Relaxed structures from a DFT study of As on Si's site next to N on Si's site in Si (Fd-3m)

They can include metastable forms, forms that only their symmetry keeps from distorting, and reference structures, such as a clean host or a free molecule. Many lattices were held, and may come from another functional. Learned potentials proposed many of the starting structures, and made any amorphous part.

A supercell with the defect (1 As, 1 N and 214 Si atoms), relaxed in r2SCAN:
216
Lattice="16.3327 0 0 0 0 16.3327 0 -16.3327 0" pbc="T T T"
Si 0.68 -15.656 0.682
Si 6.11 -15.663 0.68
Si 11.558 -15.652 0.7
Si 3.397 -12.943 0.678
Si 8.842 -12.932 0.685
Si 14.291 -12.919 0.701
Si 0.685 -10.201 0.688
Si 6.125 -10.213 0.676
Si 11.571 -10.203 0.685
Si 3.407 -7.493 0.656
Si 8.852 -7.486 0.675
Si 14.301 -7.47 0.681
Si 0.684 -4.763 0.67
Si 6.132 -4.768 0.657
Si 11.581 -4.758 0.678
Si 3.401 -2.045 0.671
Si 8.839 -2.046 0.688
Si 14.294 -2.042 0.682
Si 4.751 -14.302 2.049
Si 15.654 -14.296 2.049
Si 7.483 -11.572 2.044
Si 4.763 -8.856 2.032
Si 10.211 -8.843 2.044
Si 15.656 -8.841 2.046
Si 2.049 -6.137 2.018
Si 7.495 -6.124 2.032
Si 12.941 -6.111 2.05
Si 4.777 -3.409 2.018
Si 15.66 -3.404 2.039
Si 2.043 -0.687 2.04
Si 7.481 -0.684 2.046
Si 12.935 -0.682 2.048
Si 10.2 -14.289 2.057
Si 2.035 -11.6 2.056
Si 12.929 -11.559 2.058
Si 10.239 -3.395 2.056
Si 3.395 -15.67 3.419
Si 8.847 -15.663 3.417
Si 14.295 -15.656 3.408
Si 0.685 -12.981 3.448
Si 6.124 -12.944 3.403
Si 11.569 -12.931 3.414
Si 3.407 -10.233 3.395
Si 8.852 -10.213 3.403
Si 14.301 -10.208 3.418
Si 0.695 -7.487 3.401
Si 6.138 -7.499 3.389
Si 11.582 -7.485 3.403
Si 3.427 -4.788 3.366
Si 8.871 -4.768 3.395
Si 14.308 -4.755 3.419
Si 0.693 -2.054 3.404
Si 6.126 -2.056 3.401
Si 11.619 -2.046 3.448
Si 4.781 -6.141 4.746
Si 2.077 -3.436 4.725
Si 2.025 -14.38 4.845
Si 7.478 -14.302 4.776
Si 12.935 -14.295 4.77
Si 4.758 -11.596 4.769
Si 10.209 -11.569 4.773
Si 15.655 -11.588 4.777
Si 2.049 -8.869 4.75
Si 7.495 -8.856 4.764
Si 12.941 -8.838 4.776
Si 10.235 -6.119 4.769
Si 15.669 -6.124 4.763
Si 7.509 -3.409 4.751
Si 13.019 -3.386 4.846
Si 4.764 -0.697 4.764
Si 10.229 -0.683 4.778
Si 15.659 -0.688 4.764
Si 6.109 -15.67 6.133
Si 11.597 -15.663 6.145
Si 3.39 -12.964 6.137
Si 14.301 -12.958 6.144
Si 8.849 -12.942 6.13
Si 0.684 -10.217 6.126
Si 6.132 -10.233 6.12
Si 11.581 -10.211 6.13
Si 3.427 -7.522 6.1
Si 8.871 -7.493 6.12
Si 14.308 -7.47 6.133
Si 0.732 -4.782 6.105
Si 6.161 -4.788 6.1
Si 11.602 -4.752 6.136
Si 3.421 -2.091 6.106
Si 8.856 -2.045 6.126
Si 0.673 -15.802 6.248
Si 14.44 -2.035 6.248
Si 4.682 -14.38 7.502
Si 10.217 -14.298 7.492
Si 15.649 -14.334 7.522
Si 2.038 -11.584 7.489
Si 7.471 -11.6 7.492
Si 12.938 -11.577 7.492
Si 4.777 -8.869 7.478
Si 10.239 -8.832 7.491
Si 15.66 -8.848 7.484
Si 2.077 -6.162 7.45
Si 7.509 -6.137 7.478
Si 13.019 -6.043 7.5
Si 4.802 -3.436 7.451
Si 10.224 -3.398 7.489
Si 7.488 -0.687 7.484
Si 12.975 -0.676 7.523
Si 16.027 -3.29 7.597
Si 1.928 -1.052 7.599
N 1.115 -2.478 8.411
Si 8.845 -15.656 8.847
Si 6.079 -12.981 8.842
Si 3.402 -10.217 8.843
Si 8.839 -10.201 8.842
Si 14.295 -10.207 8.847
Si 0.693 -7.483 8.834
Si 6.126 -7.487 8.833
Si 11.619 -7.441 8.842
Si 3.422 -4.782 8.796
Si 8.857 -4.763 8.843
Si 6.123 -2.054 8.835
Si 3.28 -15.802 8.855
Si 14.243 -15.602 8.927
Si 0.674 -12.944 8.853
Si 11.548 -12.909 8.854
Si 14.439 -4.642 8.85
Si 11.583 -2.035 8.853
Si 1.929 -3.289 9.831
Si 2.005 -14.334 10.211
Si 7.479 -14.296 10.206
Si 12.885 -14.245 10.249
Si 4.75 -11.588 10.205
Si 10.19 -11.551 10.214
Si 15.65 -11.569 10.21
Si 2.043 -8.848 10.2
Si 7.481 -8.841 10.204
Si 12.936 -8.839 10.205
Si 4.764 -6.124 10.191
Si 10.229 -6.11 10.205
Si 15.659 -6.122 10.2
Si 7.488 -3.403 10.2
Si 12.975 -3.365 10.21
Si 4.763 -0.688 10.201
Si 10.209 -0.678 10.21
As 15.669 -0.69 10.191
Si 0.677 -4.642 11.42
Si 3.279 -2.036 11.419
Si 6.119 -15.656 11.565
Si 0.6 -15.603 11.617
Si 11.535 -15.632 11.589
Si 3.383 -12.958 11.559
Si 8.826 -12.919 11.569
Si 14.27 -12.895 11.59
Si 0.681 -10.207 11.565
Si 6.11 -10.208 11.559
Si 11.558 -10.187 11.569
Si 3.395 -7.47 11.552
Si 8.847 -7.47 11.559
Si 14.295 -7.48 11.564
Si 6.109 -4.755 11.552
Si 11.597 -4.743 11.558
Si 8.845 -2.041 11.566
Si 14.245 -1.962 11.615
Si 2.027 -6.043 12.841
Si 4.681 -3.386 12.841
Si 4.758 -14.295 12.925
Si 10.178 -14.275 12.945
Si 2.035 -11.577 12.922
Si 7.47 -11.559 12.931
Si 12.914 -11.537 12.946
Si 4.751 -8.838 12.919
Si 10.199 -8.829 12.931
Si 15.654 -8.839 12.924
Si 7.478 -6.111 12.919
Si 12.936 -6.118 12.924
Si 10.217 -3.395 12.922
Si 15.65 -3.365 12.885
Si 2.004 -0.676 12.885
Si 7.479 -0.682 12.925
Si 15.611 -14.245 12.975
Si 12.887 -0.64 12.973
Si 0.686 -7.441 14.241
Si 6.079 -2.046 14.241
Si 3.383 -15.663 14.263
Si 8.827 -15.652 14.302
Si 14.271 -15.632 14.325
Si 0.673 -12.909 14.312
Si 6.114 -12.931 14.291
Si 11.559 -12.92 14.301
Si 3.397 -10.211 14.279
Si 8.842 -10.203 14.289
Si 14.291 -10.187 14.302
Si 6.124 -7.485 14.278
Si 11.57 -7.474 14.29
Si 3.391 -4.752 14.258
Si 8.849 -4.758 14.279
Si 14.302 -4.744 14.263
Si 0.674 -2.035 14.276
Si 11.549 -2.034 14.311
Si 2.035 -14.298 15.643
Si 2.036 -8.832 15.621
Si 7.483 -8.843 15.649
Si 4.758 -6.119 15.625
Si 15.655 -6.11 15.631
Si 2.038 -3.398 15.635
Si 7.471 -3.395 15.621
Si 12.938 -3.395 15.643
Si 4.749 -0.683 15.631
Si 7.47 -14.289 15.661
Si 12.915 -14.275 15.682
Si 4.755 -11.569 15.651
Si 10.201 -11.561 15.659
Si 15.646 -11.551 15.67
Si 12.929 -8.829 15.661
Si 10.209 -6.115 15.651
Si 10.191 -0.675 15.669
Si 15.65 -0.678 15.651
